Relaxed structures: amorphous SiO2/HfO2 with an oxide layer of 50% Nb and 50% Pa

Each slab has the added oxide between SiO2 below and HfO2 above. Learned potentials melted, quenched and relaxed it. DFT then relaxed only its middle, for up to 12 steps.

A slab (Hf24Nb4O116Pa4Si24), relaxed in r2SCAN:
172
Lattice="10.5 0 0 0 10.5 0 0 0 30" pbc="T T F"
O 4.412 6.795 5.335
O 7.144 5.593 5.436
O 6.762 8.245 5.475
O 9.366 8.758 5.484
O 7.743 0.365 5.669
O 1.712 7.989 5.665
O 9.973 4.476 5.918
O 1.966 5.513 5.871
Si 6.051 6.814 5.85
Si 2.872 6.86 6.056
Si 7.913 9.271 6.064
O 7.751 3.126 6.214
Si 8.308 4.665 6.24
O 5.55 1.588 6.345
Si 0.274 8.526 6.303
Si 7.18 1.645 6.544
Si 0.908 4.649 6.777
O 0.64 10.018 6.795
O 3.124 0.401 6.896
O 1.903 3.441 7.3
Si 4.538 0.977 7.463
O 5.881 6.712 7.462
O 10.245 7.582 7.503
O 8.402 5.485 7.637
O 3.268 7.054 7.634
O 7.734 9.245 7.713
Si 1.796 0.036 7.766
O 4.245 4.676 7.838
O 7.498 1.3 8.122
O 0.429 5.288 8.21
Si 4.544 6.226 8.22
Si 3.195 3.532 8.312
Si 9.655 6.299 8.288
O 5.365 10.351 8.313
O 4.045 2.17 8.421
O 1.057 1.199 8.66
Si 6.973 10.341 8.671
O 2.264 9.379 8.811
O 2.788 3.927 9.837
O 4.655 6.567 9.777
O 9.178 6.664 9.784
Si 0.619 1.002 10.196
O 7.238 10.211 10.24
O 9.807 0.05 10.278
Si 2.504 9.326 10.415
O 0.229 2.449 10.769
O 4.094 9.388 10.764
O 1.81 0.215 10.992
O 6.867 5.895 10.98
O 8.945 4.421 11.106
Si 8.48 5.976 11.088
Si 8.47 0.234 11.163
Si 5.304 6.175 11.197
O 1.913 8.038 11.24
Si 3.245 3.855 11.387
O 8.346 1.821 11.61
Si 9.477 3.015 11.649
O 4.464 4.9 11.738
O 3.783 2.376 11.78
O 5.175 7.434 12.235
Si 4.613 8.952 12.249
O 1.959 4.151 12.325
O 8.891 6.878 12.371
O 8.469 9.905 12.526
Si 1.971 7.975 12.909
O 5.501 10.126 12.887
O 10.068 3.255 13.127
O 3.232 9.052 13.17
O 0.543 8.51 13.438
Pa 3.83 1.236 13.543
Si 1.128 3.422 13.524
O 2.376 6.624 13.647
O 5.891 2.073 13.694
O 1.76 1.949 13.847
Nb 9.178 8.169 13.793
O 7.196 8.483 14.246
Pa 7.316 0.354 14.375
O 6.979 5.152 14.367
O 3.933 3.025 14.913
Nb 5.901 3.666 14.938
O 1.29 4.236 14.899
O 9.245 9.933 14.926
O 7.913 2.579 14.971
O 4.729 5.483 15.229
O 9.14 7.094 15.244
O 3.343 0.365 15.344
Hf 2.747 5.632 15.397
Pa 6.439 6.874 15.526
O 5.907 0.235 15.735
O 10.322 1.917 16.115
Si 8.784 2.426 16.346
O 5.164 8.193 16.276
Pa 2.167 2.252 16.47
O 2.538 7.144 16.553
O 6.12 3.609 16.692
Hf 10.009 10.305 16.845
O 8.129 0.999 16.895
Hf 4.429 10.05 16.999
O 2.552 4.308 17.11
O 0.209 8.327 17.082
O 1.463 0.26 17.176
O 7.711 6.041 17.217
O 8.169 8.863 17.209
O 8.669 3.578 17.444
Nb 9.103 7.369 17.56
O 3.685 1.386 17.71
Hf 1.917 7.647 18.342
Nb 7.169 4.319 18.523
O 5.85 10.125 18.508
O 1.39 2.509 18.589
O 0.496 6.02 18.593
O 3.559 9.075 18.649
O 9.631 0.289 18.749
O 5.671 5.448 18.673
Hf 7.543 0.588 18.99
Hf 1.875 4.423 19.117
O 6.632 2.507 19.152
Hf 1.844 0.609 19.306
O 1.131 9.228 19.272
O 9.038 7.585 19.41
O 2.946 6.294 19.491
O 8.303 4.95 19.805
O 3.54 3.836 20.046
Hf 4.851 9.573 20.283
O 3.537 0.737 20.379
Hf 4.69 5.795 20.388
O 8.013 9.819 20.351
Hf 4.912 2.425 20.507
Hf 9.951 5.96 20.48
Hf 9.947 9.427 20.473
O 0.726 4.444 20.784
O 5.417 7.673 20.772
O 0.666 0.569 20.923
O 5.986 0.686 20.91
O 5.853 4.184 21.005
O 0.45 7.622 21.023
O 4.641 2.423 22.592
O 9.895 2.422 22.568
O 4.64 5.922 22.59
O 9.893 5.92 22.568
O 4.64 9.422 22.591
O 9.893 9.421 22.568
O 1.923 2.415 22.777
O 7.168 2.424 22.775
O 1.922 5.917 22.774
O 7.167 5.922 22.776
O 1.922 9.418 22.777
O 7.165 9.423 22.778
Hf 0.808 0.666 23.056
Hf 6.052 0.673 23.073
Hf 0.808 4.166 23.053
Hf 6.052 4.172 23.074
Hf 0.807 7.667 23.053
Hf 6.052 7.671 23.073
Hf 3.388 2.416 24.175
Hf 8.645 2.421 24.155
Hf 3.387 5.916 24.172
Hf 8.645 5.92 24.155
Hf 3.388 9.416 24.175
Hf 8.644 9.421 24.155
O 4.683 0.67 24.547
O 9.935 0.671 24.523
O 4.683 4.17 24.549
O 9.938 4.168 24.523
O 4.683 7.668 24.548
O 9.937 7.672 24.522
O 2.24 0.666 24.596
O 7.497 0.674 24.59
O 2.24 4.166 24.59
O 7.498 4.173 24.591
O 2.24 7.666 24.591
O 7.498 7.671 24.59

A slab (Hf24Nb4O116Pa4Si24), relaxed in r2SCAN:
172
Lattice="10.5 0 0 0 10.5 0 0 0 30" pbc="T T F"
O 4.008 6.889 5.406
O 0.987 2.714 5.544
O 1.86 5.415 5.532
O 1.375 8.033 5.59
O 0.278 0.039 5.736
O 5.607 4.732 5.776
O 6.736 7.254 5.79
O 9.162 8.438 5.944
Si 2.464 6.873 6.002
O 5.872 1.86 6.127
Si 5.41 6.345 6.1
Si 0.933 4.253 6.165
Si 0.179 8.973 6.243
O 9.908 4.815 6.271
Si 1.073 1.298 6.395
O 6.916 9.828 6.389
O 2.594 0.757 6.616
Si 6.163 3.413 6.593
O 7.766 3.491 6.612
Si 7.649 8.38 6.581
Si 6.219 0.589 7.124
Si 8.824 4.387 7.411
O 2.664 7.051 7.622
O 1.383 4.031 7.695
O 5.21 6.527 7.698
O 4.829 0.07 7.82
O 0.377 8.959 7.841
O 0.527 1.597 7.925
Si 3.307 0.58 8.071
O 5.564 3.476 8.094
O 8.032 5.595 8.091
O 7.292 1.156 8.236
O 7.77 8.082 8.192
Si 3.836 6.4 8.549
O 3.392 2.081 8.694
Si 0.557 3.048 8.674
O 9.531 3.603 8.652
O 3.46 4.846 8.672
Si 4.21 3.451 8.958
O 2.446 10.055 9.034
Si 8.015 6.816 9.114
Si 0.758 9.679 9.216
O 9.775 0 9.514
Si 8.202 0.591 9.616
O 3.761 6.964 10.03
O 9.277 7.13 10.04
O 1.045 3.312 10.198
O 6.865 6.436 10.168
O 0.921 8.567 10.378
O 4.777 3.399 10.465
O 7.325 10.048 10.532
O 8.315 1.893 10.573
O 0.715 5.882 10.958
Si 0.068 7.34 10.973
O 5.285 8.614 11.008
Si 1.296 4.446 11.375
O 7.175 4.029 11.485
Si 4.27 7.444 11.483
O 2.873 4.771 11.564
Si 6.557 9.264 11.733
Si 3.867 3.519 11.763
Si 7.699 2.536 11.903
Nb 7.009 5.827 11.934
O 2.921 2.233 11.971
O 5.22 6.338 12.313
O 7.572 7.998 12.274
O 6.401 1.814 12.528
O 10.246 7.794 12.505
O 3.082 7.886 12.46
O 0.771 3.949 12.822
O 8.487 5.677 13.026
O 8.722 2.605 13.149
O 5.933 9.8 13.107
O 8.875 9.985 13.109
O 2.019 0.147 13.206
O 4.685 3.634 13.156
Si 8.891 8.384 13.247
Si 5.55 2.385 13.795
Hf 2.068 8.795 13.892
Pa 2.391 1.981 14.009
O 4.507 1.221 14.229
Pa 9.675 4.153 14.388
O 0.283 1.857 14.53
Hf 9.207 0.629 14.758
O 8.816 7.867 14.792
O 0.292 9.563 14.901
O 6.35 2.941 15.03
O 1.25 7.157 15.036
Nb 5.617 9.911 15.029
O 7.23 0.242 15.247
O 3.378 9.294 15.27
O 6.085 8.164 15.409
O 7.907 4.937 15.563
O 3.463 3.621 15.678
O 0.535 4.054 15.832
O 8.954 2.593 15.966
O 2.231 1.331 16.064
Nb 0.124 8.041 16.147
Pa 7.378 6.71 16.533
O 5.012 0.257 16.694
O 9.635 0.382 16.758
Hf 7.176 3.154 16.827
Hf 0.412 2.163 16.871
O 9.51 6.789 17.005
Hf 2.927 10.184 17.123
Nb 3.611 3.41 17.443
O 1.446 8.573 17.465
O 5.372 2.72 17.73
O 1.791 3.14 18.037
O 7.104 4.802 17.985
O 6.107 7.117 17.999
O 1.216 0.506 18.128
O 7.42 1.558 18.09
O 3.833 5.09 18.362
O 4.248 9.33 18.386
O 3.536 1.451 18.64
O 9.409 8.864 18.585
Hf 9.005 0.442 18.705
Hf 5.559 0.636 18.687
O 10.087 2.195 18.81
O 7.25 9.974 19.447
Hf 6.015 5.639 19.499
Hf 0.754 8.677 19.56
Pa 1.647 1.706 19.857
O 2.25 7.267 19.926
Hf 3.822 8.784 20.213
O 2.178 9.972 20.236
Hf 3.044 5.326 20.274
O 7.407 6.71 20.298
Hf 8.282 8.404 20.305
O 1.886 3.69 20.545
O 4.872 4.213 20.494
O 10.147 10.457 20.486
O 4.716 6.954 20.573
O 10.09 7.455 20.622
O 4.926 10.496 20.592
O 3.546 1.864 22.273
O 8.796 1.867 22.262
O 3.546 5.363 22.273
O 8.8 5.369 22.259
O 3.542 8.871 22.273
O 8.796 8.878 22.259
O 0.828 1.868 22.464
O 6.074 1.865 22.467
O 0.828 5.365 22.461
O 6.074 5.368 22.459
O 0.825 8.87 22.466
O 6.072 8.868 22.46
Hf 10.211 0.12 22.746
Hf 10.213 3.616 22.744
Hf 10.215 7.117 22.742
Hf 4.957 0.117 22.756
Hf 4.961 3.616 22.753
Hf 4.96 7.117 22.754
Hf 7.551 1.866 23.849
Hf 7.55 5.368 23.843
Hf 7.549 8.868 23.845
Hf 2.297 1.865 23.859
Hf 2.297 5.363 23.857
Hf 2.296 8.867 23.86
O 3.593 0.116 24.234
O 8.845 0.12 24.222
O 3.594 3.612 24.229
O 8.845 3.619 24.215
O 3.595 7.115 24.229
O 8.847 7.12 24.212
O 1.15 0.118 24.28
O 6.404 0.115 24.278
O 1.149 3.617 24.28
O 6.405 3.62 24.274
O 1.152 7.114 24.275
O 6.406 7.119 24.273

A slab (Hf24Nb4O116Pa4Si24), relaxed in r2SCAN:
172
Lattice="10.5 0 0 0 10.5 0 0 0 30" pbc="T T F"
O 7.545 0.778 5.369
O 10.329 0.141 5.485
O 1.851 8.677 5.597
O 4.796 1.503 5.713
O 2.401 5.958 5.815
O 2.276 0.732 5.863
O 6.737 3.185 5.881
Si 8.825 0.057 6.097
Si 6.364 1.635 6.126
O 4.416 7.71 6.098
O 8.548 8.969 6.092
Si 1.202 10.078 6.19
O 6.147 5.694 6.293
Si 2.773 7.508 6.25
O 2.776 3.269 6.373
Si 3.366 1.736 6.48
O 0.393 4.509 6.829
Si 2.027 4.667 6.783
Si 6.69 4.343 6.993
O 9.346 6.672 7.034
Si 5.548 6.995 7.054
Si 8.456 7.984 7.358
O 8.212 4.478 7.536
O 8.913 0.657 7.63
Si 9.656 5.201 7.644
O 6.854 7.806 7.566
O 6.475 1.238 7.708
O 2.497 7.604 7.85
O 0.888 9.844 7.781
O 3.584 1.217 7.995
O 5.593 3.934 8.136
O 2.55 5.073 8.271
O 4.798 6.534 8.415
Si 7.773 1.135 8.692
O 9.142 8.653 8.663
Si 3.217 6.475 8.761
Si 0.05 9.358 9.083
O 10.115 5.268 9.192
O 8.288 2.426 9.451
Si 3.864 1.042 9.555
O 10.437 0.404 9.778
Si 5.378 3.714 9.782
O 7.48 10.462 9.792
O 4.918 2.178 9.986
O 0.699 3.126 10.118
O 4.477 10.118 10.053
O 2.433 1.167 10.324
O 2.862 6.812 10.266
O 0.589 8.466 10.305
Si 0.844 1.541 10.469
O 6.719 3.984 10.621
Si 10.414 4.505 10.587
O 4.364 4.556 10.758
Si 7.949 3.002 10.948
O 8.27 8.011 10.857
Si 7.751 9.536 11.091
O 9.14 3.959 11.405
O 0.391 5.709 11.559
Si 4.754 9.765 11.63
Si 3.015 7.19 11.796
O 7.745 1.817 11.986
Pa 10.048 7.689 12.046
O 4.199 8.274 11.969
O 6.344 9.525 11.954
O 0.675 1.414 12.091
O 8.956 9.966 12.129
O 2.936 3.092 12.366
Si 3.955 4.337 12.357
O 4.106 0.439 12.524
O 3.298 5.822 12.661
O 1.762 7.703 12.667
Nb 2.387 1.342 12.975
O 8.419 7.399 13.344
Nb 8.677 0.963 13.562
O 4.876 4.137 13.684
O 1.987 10.086 13.812
O 8.436 2.665 14.398
O 10.181 0.559 14.451
O 6.82 5.76 14.511
Pa 6.745 7.814 14.46
O 1.933 1.968 14.643
O 0.187 7.645 14.632
O 7.464 10.457 14.56
O 4.566 7.057 14.811
Pa 2.235 6.692 14.878
O 1.762 4.694 15.041
Nb 1.428 0.033 15.541
Pa 5.448 4.784 15.709
O 8.323 8.293 15.939
Si 8.586 2.974 15.994
O 5.838 9.048 15.979
Si 9.932 8.025 16.056
O 2.531 8.264 16.117
O 3.104 0.198 16.233
O 9.986 3.718 16.279
O 7.187 3.774 16.357
Nb 1.457 3.388 16.472
O 0.03 9.5 16.5
O 3.498 5.924 16.697
Hf 7.307 10.453 16.651
O 8.64 1.51 16.759
O 3.273 2.922 16.832
O 0.878 1.547 16.885
O 6.111 6.533 16.887
Hf 4.43 7.935 16.944
O 5.899 1.238 16.963
O 10.328 6.836 17.046
Hf 4.12 1.105 17.688
O 1.395 4.548 18.03
O 4.647 9.598 18.239
O 8.399 9.956 18.33
Hf 10.155 0.622 18.359
O 5.085 4.493 18.418
O 8.425 5.05 18.614
O 1.359 10.111 18.668
Hf 3.139 5.486 18.799
Hf 6.611 5.866 18.838
Hf 10.369 5.911 18.895
O 4.472 7.115 18.923
O 1.76 6.89 19.316
O 9.763 2.223 19.355
O 3.975 1.832 19.483
O 6.871 7.646 19.649
O 9.852 7.641 19.753
O 6.854 2.425 19.901
Hf 8.503 3.504 20.123
Hf 1.285 8.785 20.081
Hf 5.002 8.82 20.09
Hf 8.353 8.971 20.136
Hf 5.098 3.263 20.179
O 3.446 4.695 20.533
O 10.093 10.072 20.521
O 6.627 4.889 20.604
O 10.08 4.855 20.579
O 3.165 9.456 20.597
O 6.59 9.972 20.609
O 1.417 3.522 22.245
O 4.918 3.522 22.242
O 8.421 3.524 22.241
O 1.41 8.773 22.238
O 4.919 8.772 22.238
O 8.429 8.774 22.238
O 1.417 0.8 22.432
O 4.919 0.797 22.433
O 8.42 0.8 22.429
O 1.416 6.048 22.434
O 4.917 6.047 22.434
O 8.418 6.05 22.43
Hf 3.165 4.933 22.727
Hf 6.668 4.934 22.724
Hf 10.166 4.931 22.725
Hf 3.166 10.186 22.721
Hf 6.671 10.185 22.719
Hf 10.168 10.181 22.723
Hf 1.417 2.266 23.827
Hf 4.919 2.269 23.824
Hf 8.42 2.267 23.823
Hf 1.415 7.52 23.822
Hf 4.918 7.519 23.821
Hf 8.42 7.519 23.82
O 3.168 1.12 24.248
O 6.669 1.12 24.247
O 3.168 3.562 24.2
O 6.67 3.561 24.195
O 10.164 3.559 24.199
O 3.166 6.373 24.25
O 6.668 6.372 24.248
O 10.165 6.368 24.25
O 3.164 8.812 24.189
O 6.671 8.812 24.189
O 10.169 8.811 24.2
O 10.168 1.116 24.25

A slab (Hf24Nb4O116Pa4Si24), relaxed in r2SCAN:
172
Lattice="10.5 0 0 0 10.5 0 0 0 30" pbc="T T F"
O 3.939 5.173 5.415
O 6.318 6.711 5.393
O 1.421 1.264 5.646
O 8.316 8.392 5.571
O 9.181 1.003 5.713
O 1.202 4.577 5.711
O 3.978 0.631 5.847
O 0.269 9.429 5.847
O 8.992 4.563 5.909
O 10.44 6.802 5.919
O 5.67 9.144 5.879
O 6.534 1.057 6.071
Si 5.37 5.598 6.084
Si 0.126 0.5 6.23
O 6.305 4.277 6.241
Si 6.825 8.054 6.154
Si 2.709 4.539 6.303
Si 9.786 8.22 6.277
Si 10.389 5.257 6.392
Si 5.329 0.082 6.522
Si 2.78 1.459 6.516
O 3.137 3.019 6.6
Si 7.97 1.132 6.794
Si 7.769 4.099 6.899
O 8.038 2.604 7.429
O 4.993 6.322 7.485
O 2.613 5.385 7.687
O 0.086 0.824 7.842
O 7.034 8.044 7.783
O 9.595 8.329 7.893
O 8.042 10.459 7.906
O 2.591 0.856 8.017
O 10.423 5.112 8.026
O 5.168 0.045 8.145
O 7.86 4.992 8.249
Si 3.793 6.082 8.528
Si 8.206 8.943 8.471
Si 1.27 0.757 8.943
Si 9.235 4.966 9.118
O 3.213 7.449 9.198
Si 5.159 0.2 9.738
O 4.39 5.175 9.724
O 1.121 9.813 9.698
O 8.175 8.619 10.031
O 1.187 1.872 10.098
O 9.388 3.704 10.081
O 9.332 6.255 10.082
O 4.056 9.677 10.307
O 5.07 1.707 10.424
O 6.56 10.409 10.541
Si 3.543 8.193 10.607
Si 8.915 7.533 10.963
O 7.705 2.215 11.235
Si 0.946 9.317 11.241
Si 4.644 5.569 11.272
Si 6.39 1.31 11.401
O 4.544 7.205 11.42
Si 8.905 3.213 11.54
O 10.202 8.344 11.509
O 2.274 8.429 11.616
Si 1.074 1.759 11.721
O 6.112 5.121 11.758
O 0.924 0.184 12.13
O 3.462 4.905 12.12
O 10.236 2.558 12.222
O 7.98 6.972 12.165
O 2.349 2.466 12.375
O 8.459 4.395 12.571
Si 7.332 5.594 12.74
O 6.075 1.137 12.945
Si 2.859 3.804 13.146
O 3.506 0.1 13.903
O 1.62 4.476 13.906
O 4.103 3.404 14.106
O 0.791 8.083 14.132
O 6.728 5.736 14.245
O 8.189 8.398 14.6
Pa 2.713 8.819 14.594
O 8.965 2.289 14.663
O 9.682 5.825 14.68
Pa 5.318 0.59 14.888
Pa 10.317 3.797 14.93
O 5.141 8.853 14.865
Nb 9.753 7.599 15.211
Hf 5.215 4.303 15.448
Hf 6.62 7.564 15.662
O 1.641 10.088 15.702
O 7.045 0.221 15.807
O 1.135 2.506 15.814
O 6.336 2.774 15.81
O 5.021 6.225 16.05
Hf 8.115 1.852 16.419
O 3.037 7.745 16.445
O 8.266 7.012 16.711
O 4.122 0.376 16.769
O 0.153 7.787 16.849
O 9.178 3.698 16.867
O 9.61 0.56 16.992
Hf 1.145 0.943 17.024
O 3.984 3.849 16.951
O 5.909 7.983 17.576
Nb 4.242 7.165 17.717
O 2.579 1.684 18.328
Hf 9.492 7.201 18.375
O 8.031 1.992 18.543
O 0.232 5.437 18.54
O 5.478 5.388 18.544
O 0.768 9.868 18.53
O 6.105 10.363 18.501
Nb 4.276 0.38 18.645
O 3.051 5.836 18.639
O 0.117 2.139 18.764
O 5.109 2.26 18.825
Nb 4.154 3.998 18.793
O 3.714 8.927 18.756
Hf 9.36 3.886 18.957
Hf 9.386 0.314 19.084
O 8.275 5.78 19.118
O 8.53 8.879 19.127
O 2.677 3.795 20.055
Hf 1.514 5.614 20.118
Pa 1.857 8.995 20.148
Hf 6.717 9.282 20.106
Hf 1.55 2.036 20.17
Hf 6.701 2.026 20.174
Hf 6.654 5.5 20.217
O 2.879 0.403 20.332
O 0.174 7.362 20.324
O 7.853 3.718 20.372
O 5.927 7.407 20.536
O 7.941 0.419 20.553
O 0.189 3.903 20.646
O 5.319 3.935 20.635
O 5.369 0.342 20.711
O 0.19 0.423 20.711
O 2.703 7.245 20.691
O 1.311 2.12 22.31
O 6.562 2.121 22.312
O 1.312 5.63 22.308
O 6.562 5.626 22.312
O 1.314 9.128 22.309
O 6.563 9.127 22.312
O 4.035 2.131 22.506
O 9.284 2.132 22.506
O 4.035 5.63 22.507
O 9.283 5.63 22.504
O 4.035 9.129 22.505
O 9.286 9.129 22.505
Hf 5.15 0.38 22.795
Hf 10.4 0.38 22.793
Hf 5.149 3.881 22.798
Hf 10.398 3.882 22.795
Hf 5.15 7.381 22.795
Hf 10.4 7.38 22.793
Hf 2.564 2.127 23.894
Hf 7.814 2.128 23.896
Hf 2.563 5.629 23.894
Hf 7.815 5.629 23.896
Hf 2.564 9.128 23.894
Hf 7.816 9.128 23.895
O 1.271 0.38 24.266
O 3.711 0.379 24.319
O 6.522 0.38 24.268
O 8.963 0.379 24.318
O 1.271 3.881 24.264
O 3.712 3.879 24.322
O 6.521 3.879 24.27
O 8.963 3.881 24.322
O 1.271 7.381 24.266
O 3.712 7.379 24.32
O 6.521 7.383 24.268
O 8.963 7.378 24.32

A slab (Hf24Nb4O116Pa4Si24), relaxed in r2SCAN:
172
Lattice="10.5 0 0 0 10.5 0 0 0 30" pbc="T T F"
O 1.486 5.811 5.379
O 2.027 2.975 5.635
O 1.448 0.438 5.673
O 0.643 8.482 5.736
O 9.312 0.175 6.054
O 3.98 1.221 6.051
O 10.128 4.132 6.132
Si 1.259 4.335 6.093
O 6.756 0.891 6.216
Si 1.515 7.2 6.289
O 5.111 9.277 6.297
Si 0.287 9.986 6.295
Si 2.407 1.551 6.369
O 3.102 7.544 6.502
Si 5.26 0.381 6.622
Si 8.188 0.898 7.028
Si 4.492 8.036 7.18
O 7.865 5.227 7.309
O 8.543 2.497 7.355
Si 9.067 4.085 7.388
O 5.612 6.841 7.376
O 1.867 4.511 7.596
O 0.76 6.857 7.695
O 0.387 9.993 7.918
O 2.063 1.444 7.999
O 5.217 0.581 8.222
Si 6.961 6.324 8.174
O 8.077 10.421 8.373
Si 0.943 5.465 8.516
O 10.018 4.666 8.639
O 7.754 7.709 8.607
O 4.125 8.691 8.637
Si 0.948 0.635 8.92
Si 7.733 9.173 9.314
Si 4.861 9.972 9.33
O 6.61 5.365 9.442
O 10.344 1.644 9.554
O 6.273 9.438 9.915
O 1.459 5.665 10.024
O 1.644 0.014 10.234
O 4.414 4.305 10.461
Si 5.524 5.441 10.612
O 8.742 9.174 10.574
O 5.091 7.024 10.68
O 4.144 10.429 10.687
Si 9.826 2.317 10.937
O 8.171 2.205 11.001
O 2.958 2.163 11.113
O 0.021 3.74 11.135
Si 2.779 0.563 11.255
Si 1.035 4.953 11.431
Si 3.657 3.501 11.682
O 2.393 4.426 12.133
Si 8.382 9.014 12.144
O 6.123 5.554 12.198
Si 5.761 7.213 12.171
O 9.929 1.554 12.422
O 0.24 5.996 12.369
O 7.124 8.016 12.353
Si 8.255 1.523 12.526
O 7.85 10.45 12.744
O 2.438 0.19 12.774
O 4.795 3.274 12.795
O 9.713 8.414 12.8
O 4.584 7.775 13.085
Si 0.274 7.306 13.306
O 1.76 7.937 13.339
O 7.504 2.448 13.597
Si 2.046 0.086 14.347
Pa 6.133 3.997 14.361
O 2.481 5.781 14.383
O 7.931 5.187 14.546
Nb 3.311 7.617 14.479
O 0.475 10.311 14.669
O 5.213 5.812 14.883
O 10.335 6.964 14.855
O 5.338 0.694 14.98
O 0.503 3.735 15.024
O 2.948 9.398 15.029
O 2.425 1.421 15.183
O 3.876 3.579 15.172
O 8.059 8.672 15.169
O 5.369 8.296 15.55
Nb 6.526 9.806 15.488
Nb 2.176 4.424 15.563
O 8.606 0.5 15.813
Pa 10.157 1.761 16.068
Pa 9.307 5.303 16.096
Pa 9.901 8.888 16.239
Hf 4.161 1.828 16.274
O 8.537 3.282 16.273
O 3.303 7.07 16.337
O 5.921 2.886 16.55
Nb 5.211 6.61 16.731
O 1.265 5.521 16.874
O 6.788 5.5 17.023
O 0.761 0.457 17.246
O 9.009 7.04 17.229
O 6.415 10.131 17.241
O 2.8 3.222 17.337
O 1.14 8.404 17.511
O 0.254 3.106 17.678
Hf 7.31 3.166 18.032
O 3.759 0.83 18.063
O 4.107 5.62 18.12
O 5.847 7.688 18.124
O 9.256 9.523 18.104
Hf 2.203 6.715 18.345
O 8.729 1.563 18.448
Si 1.665 3.156 18.487
O 8.852 4.81 18.457
O 3.326 8.42 18.637
Hf 2.11 10.072 18.582
Hf 7.388 6.412 18.938
Hf 7.466 10.37 18.925
O 6.321 1.734 19.094
O 1.567 1.831 19.447
O 6.448 4.426 19.358
O 1.593 4.525 19.382
O 7.793 8.342 19.482
O 0.575 6.865 19.587
Hf 9.771 8.428 19.937
Hf 4.592 1.227 19.972
Hf 10.098 1.345 19.993
Hf 4.649 4.977 20.044
Hf 10.143 4.968 20.032
Hf 4.798 8.286 20.031
O 0.667 9.945 19.956
O 5.844 10.011 20.114
O 3.888 3.111 20.43
O 5.923 6.613 20.384
O 9.314 3.148 20.524
O 8.809 6.449 20.529
O 3.367 6.605 20.467
O 3.359 10.152 20.483
O 8.766 10.358 20.57
O 4.714 1.379 22.164
O 9.961 1.388 22.152
O 4.718 4.881 22.162
O 9.963 4.886 22.155
O 4.718 8.374 22.167
O 9.965 8.383 22.156
O 2.187 1.374 22.348
O 2.188 4.873 22.35
O 7.434 1.389 22.356
O 7.436 4.891 22.361
O 2.192 8.373 22.355
O 7.436 8.386 22.359
Hf 3.304 3.126 22.641
Hf 8.549 3.138 22.64
Hf 3.306 6.622 22.645
Hf 8.551 6.637 22.645
Hf 3.304 10.125 22.646
Hf 8.549 10.138 22.639
Hf 0.714 1.376 23.736
Hf 5.965 1.384 23.749
Hf 0.715 4.874 23.739
Hf 0.716 8.374 23.74
Hf 5.965 4.884 23.751
Hf 5.967 8.381 23.754
O 4.671 3.133 24.118
O 9.922 3.134 24.112
O 4.668 6.625 24.127
O 9.919 6.632 24.118
O 4.668 10.131 24.125
O 9.918 10.138 24.11
O 1.863 3.123 24.163
O 7.114 3.135 24.171
O 1.86 6.621 24.164
O 7.113 6.637 24.177
O 1.859 10.124 24.163
O 7.111 10.135 24.169
